Relaxed surfaces of NbTaO3F3 (R3m)

Miller indices refer to the conventional cell with roughly a = 5.6 Å, c = 13.7 Å. A slab's termination, or an adsorbate's site, needn't be the most stable one. Unless it was free, the lattice is the bulk crystal's, which may come from another functional.

A (0001) slab (24 F, 8 Nb, 24 O and 8 Ta atoms, net moment 0.8 μB), relaxed in r2SCAN with the first 38 atoms held:
64
Lattice="5.612 0 0 0 9.7203 0 0 0 33.2182" pbc="T T F"
F 1.424 0.822 12.03
F 4.188 0.822 12.03
F 2.806 3.216 12.03
F 1.382 5.682 12.03
F 4.23 5.682 12.03
F 0 8.076 12.03
Nb 0 0 13.366
Nb 2.806 4.86 13.366
O 0 1.625 14.327
O 1.398 4.047 14.327
O 4.214 4.047 14.327
O 2.806 6.485 14.327
O 1.408 8.908 14.327
O 4.204 8.908 14.327
Ta 0 3.24 15.278
Ta 2.806 8.1 15.278
F 1.382 2.442 16.609
F 4.23 2.442 16.609
F 0 4.836 16.609
F 1.424 7.302 16.609
F 4.188 7.302 16.609
F 2.806 9.696 16.609
Nb 2.806 1.62 17.946
Nb 0 6.48 17.946
O 1.398 0.807 18.906
O 4.214 0.807 18.906
O 2.806 3.245 18.906
O 1.408 5.667 18.906
O 4.204 5.667 18.906
O 0 8.106 18.906
Ta 0 0 19.857
Ta 2.806 4.86 19.857
F 0 1.596 21.189
F 1.424 4.062 21.189
F 4.188 4.062 21.189
F 2.806 6.456 21.189
F 1.382 8.922 21.189
F 4.23 8.922 21.189
F 0 3.177 7.032
F 2.811 8.974 7.17
F 2.802 6.345 7.695
Nb 2.806 7.955 8.741
Nb 0 3.252 8.898
O 1.428 2.383 9.692
O 4.185 2.383 9.692
O 0 4.918 9.698
O 1.339 7.362 9.747
O 4.268 7.358 9.749
O 2.805 9.684 9.763
Ta 2.806 1.529 10.699
Ta 0 6.519 10.736
Nb 5.603 3.343 22.535
Nb 2.824 8.057 22.497
O 5.574 4.907 23.451
O 4.109 7.144 23.488
O 4.227 2.445 23.599
O 1.364 2.461 23.625
O 1.389 7.282 23.569
O 2.795 9.666 23.625
Ta 2.797 1.607 24.357
Ta 0.002 6.606 24.504
F 5.294 8.035 25.71
F 0.408 5.498 25.973
F 2.834 1.665 26.223

A (0001) slab (12 F, 4 Nb, 12 O and 4 Ta atoms, net moment 1.6 μB), relaxed in r2SCAN with the first 16 atoms held:
32
Lattice="5.612 0 0 -2.806 4.8601 0 0 0 31.8815" pbc="T T F"
Nb 0 3.24 12.03
O 2.806 0.005 12.99
O 1.408 2.427 12.99
O 4.204 2.427 12.99
Ta 2.806 1.62 13.941
F 1.424 0.822 15.272
F 4.188 0.822 15.272
F 2.806 3.216 15.272
Nb 0 0 16.609
O 0 1.625 17.57
O -1.398 4.047 17.57
O 1.398 4.047 17.57
Ta 0 3.24 18.521
F -1.382 2.442 19.852
F 1.382 2.442 19.852
F 0 4.836 19.852
Nb 2.806 1.62 7.56
O 1.329 0.767 8.28
O 4.283 0.767 8.28
O 2.806 3.326 8.28
Ta 0 0 9.361
F 0 1.607 10.644
F -1.414 4.057 10.644
F 1.414 4.057 10.644
Nb 2.806 1.62 21.401
O 1.388 0.801 22.166
O 4.224 0.801 22.166
O 2.806 3.258 22.166
Ta 0 0 23.429
F 0 1.577 24.398
F -1.441 4.072 24.398
F 1.441 4.072 24.398

A (01-15) slab (30 F, 10 Nb, 30 O and 10 Ta atoms, net moment 0.1 μB), relaxed in r2SCAN with the first 26 atoms held:
80
Lattice="5.612 0 0 0 18.6103 0 0 0 26.8625" pbc="T T F"
Nb 0 6.864 11.478
Nb 2.806 16.169 11.478
O 0 0.847 12.234
F 1.424 5.49 12.237
F 4.188 5.49 12.237
O 2.806 10.152 12.234
F 1.382 14.795 12.237
F 4.23 14.795 12.237
Ta 2.806 4.141 13.003
Ta 0 13.446 13.003
O 1.408 2.97 13.434
O 4.204 2.97 13.434
O 1.398 12.275 13.434
O 4.214 12.275 13.434
F 0 7.638 13.451
F 2.806 16.943 13.451
Nb 0 1.79 13.87
Nb 2.806 11.095 13.87
F 1.424 0.416 14.629
F 4.188 0.416 14.629
O 2.806 5.078 14.626
F 1.382 9.721 14.629
F 4.23 9.721 14.629
O 0 14.383 14.626
Ta 0 8.371 15.395
Ta 2.806 17.677 15.395
F 0.015 5.755 6.687
F 2.805 15.253 6.672
O 2.784 1.381 7.613
O 4.169 13.003 8.223
Ta 2.778 14.195 8.206
Ta 5.601 4.814 8.297
O 1.305 13.13 8.272
O 4.174 3.698 8.43
O 1.439 3.727 8.459
F 2.733 8.843 8.674
F 5.571 18.246 8.689
Nb 2.797 2.384 8.967
Nb 5.574 11.951 9.139
O 5.575 5.92 9.739
O 2.806 15.17 9.752
F 1.414 10.707 9.986
F 4.166 10.655 9.966
F 1.396 1.385 10.057
F 4.177 1.388 10.07
Ta 2.796 9.2 10.548
Ta 5.608 18.498 10.567
O 1.377 8.038 11.011
O 4.156 8.027 10.981
O 1.361 17.322 10.98
O 4.196 17.33 11.007
F 2.811 3.549 11.061
F 0.015 12.776 11.064
F 0.132 2.59 15.796
O 4.222 7.206 15.841
F 2.805 11.655 15.839
O 4.203 16.506 15.842
O 1.399 7.227 15.85
O 1.403 16.541 15.874
Nb 2.786 6.018 16.307
Nb 5.609 15.344 16.289
F 1.46 13.84 16.776
F 4.18 13.815 16.788
F 4.187 4.504 16.904
O 2.883 0.073 17.008
F 1.334 4.579 16.95
O 5.611 9.32 17.064
Ta 5.528 3.213 17.711
Ta 2.805 12.845 17.871
F 2.863 6.423 18.162
F 5.607 15.573 18.158
O 1.304 2.121 18.346
O 1.416 11.535 18.384
O 4.159 11.503 18.396
Nb 5.606 10.428 18.548
Nb 2.827 1.062 18.633
O 4.179 2.402 18.757
O 2.811 13.837 19.26
F 2.51 18.605 20.129
F 0.015 9.512 20.168

A (01-12) slab (18 F, 6 Nb, 18 O and 6 Ta atoms), relaxed in r2SCAN with the first 20 atoms held:
48
Lattice="5.612 0 0 0 11.2197 0 0 0 26.774" pbc="T T F"
O 2.806 0.002 11.389
F 0 2.818 11.418
O 2.806 5.612 11.389
F 0 8.428 11.418
Nb 2.806 0.157 13.271
Nb 2.806 5.767 13.271
O 1.398 1.41 13.379
O 4.214 1.41 13.379
F 1.382 4.201 13.371
F 4.23 4.201 13.371
O 1.398 7.02 13.379
O 4.214 7.02 13.379
F 1.382 9.811 13.371
F 4.23 9.811 13.371
Ta 0 2.653 13.489
Ta 0 8.263 13.489
F 2.806 0.016 15.385
O 0 2.809 15.356
F 2.806 5.626 15.385
O 0 8.419 15.356
F 2.806 0.574 7.612
F 2.806 6.184 7.612
O 1.427 4.34 9.235
O 4.185 4.34 9.235
O 1.427 9.95 9.235
O 4.185 9.95 9.235
Nb 0 3.089 9.412
Ta 2.806 5.594 9.415
Nb 0 8.699 9.412
Ta 2.806 11.204 9.415
F 1.405 1.512 9.594
F 4.207 1.512 9.594
F 1.405 7.122 9.594
F 4.207 7.122 9.594
Nb 0 3.077 17.207
Nb 0 8.687 17.207
F 1.4 1.438 17.333
F 4.212 1.438 17.333
F 1.4 7.048 17.333
F 4.212 7.048 17.333
O 1.408 4.224 17.52
O 4.204 4.224 17.52
O 1.408 9.834 17.52
O 4.204 9.834 17.52
Ta 2.806 5.585 17.694
Ta 2.806 11.195 17.694
O 2.806 0.191 19.39
O 2.806 5.8 19.39
